Relaxed structures: Si0.71875Ge0.28125/Si on Si0.75Ge0.25(001)

Each layer is strained to the substrate's lattice, and an alloy is one quasirandom cell.

A superlattice of the two layers (Ge11Si85), relaxed in r2SCAN:
96
Lattice="7.7584 0 0 0 7.7584 0 0 0 32.6311" pbc="T T T"
Si 0.005 0.006 0.7
Ge 3.875 0.005 0.7
Si 0 3.874 0.686
Si 3.879 3.874 0.686
Si 1.938 3.877 2.035
Si 5.82 3.854 2.032
Si 1.915 0.002 2.085
Si 5.844 0.026 2.061
Si 5.823 1.947 3.421
Si 1.936 1.958 3.41
Si 1.934 5.8 3.406
Ge 5.825 5.813 3.418
Si 0.007 1.97 4.769
Si 3.873 1.966 4.762
Si 0.031 5.789 4.788
Si 3.849 5.793 4.771
Ge 0.042 0.004 6.148
Si 3.89 3.882 6.137
Si 7.748 3.876 6.147
Ge 3.838 7.756 6.138
Ge 1.941 3.88 7.542
Si 5.819 3.885 7.49
Ge 5.815 7.753 7.541
Si 1.945 7.757 7.592
Si 1.961 1.928 8.927
Ge 5.796 1.981 8.925
Ge 5.822 5.778 8.949
Si 1.937 5.83 8.95
Ge 0.031 1.946 10.33
Si 3.849 1.97 10.307
Si 0.026 5.812 10.334
Si 3.854 5.789 10.313
Ge 3.873 0.003 11.677
Si 0.018 3.901 11.709
Si 3.86 3.877 11.686
Si 0.006 7.736 11.699
Si 5.839 0.019 13.044
Si 5.815 3.86 13.019
Si 1.942 3.883 13.069
Si 1.919 7.754 13.073
Si 1.935 1.94 14.412
Si 5.823 1.945 14.398
Si 1.941 5.818 14.424
Ge 5.817 5.814 14.412
Si 3.881 1.938 15.754
Si 7.756 1.944 15.763
Si 0.022 5.814 15.788
Si 3.857 5.82 15.79
Si 0.001 0.005 17.118
Si 3.877 0.007 17.12
Si 0.003 3.874 17.127
Si 3.876 3.872 17.119
Si 1.939 0.007 18.472
Si 5.819 0.001 18.467
Si 1.941 3.872 18.475
Si 5.817 3.878 18.469
Si 1.939 1.939 19.829
Si 5.818 1.939 19.82
Si 1.94 5.819 19.816
Si 5.818 5.819 19.817
Si 3.881 1.939 21.171
Si 7.756 1.939 21.172
Si 0 5.819 21.166
Si 3.879 5.819 21.167
Si 3.879 3.88 22.518
Si 7.758 3.88 22.519
Si 3.879 7.757 22.518
Si 7.757 7.757 22.519
Si 1.94 0 23.867
Si 1.94 3.879 23.868
Si 5.818 3.88 23.868
Si 5.818 7.758 23.868
Si 1.94 1.939 25.217
Si 5.818 1.939 25.217
Si 1.94 5.819 25.217
Si 5.818 5.819 25.217
Si 0 1.938 26.565
Si 3.879 1.94 26.569
Si -0.001 5.82 26.564
Si 3.879 5.819 26.568
Si 3.88 3.88 27.919
Si 7.758 3.88 27.909
Si 0 7.757 27.917
Si 3.879 7.757 27.918
Si 5.819 -0.001 29.268
Si 1.934 3.882 29.26
Si 5.824 3.88 29.264
Si 1.939 7.756 29.267
Si 1.935 1.943 30.607
Si 5.823 1.941 30.615
Si 1.935 5.816 30.619
Si 5.823 5.817 30.617
Si 3.875 1.961 31.946
Si 0.005 1.937 31.967
Si 3.881 5.797 31.956
Si 7.757 5.821 31.978
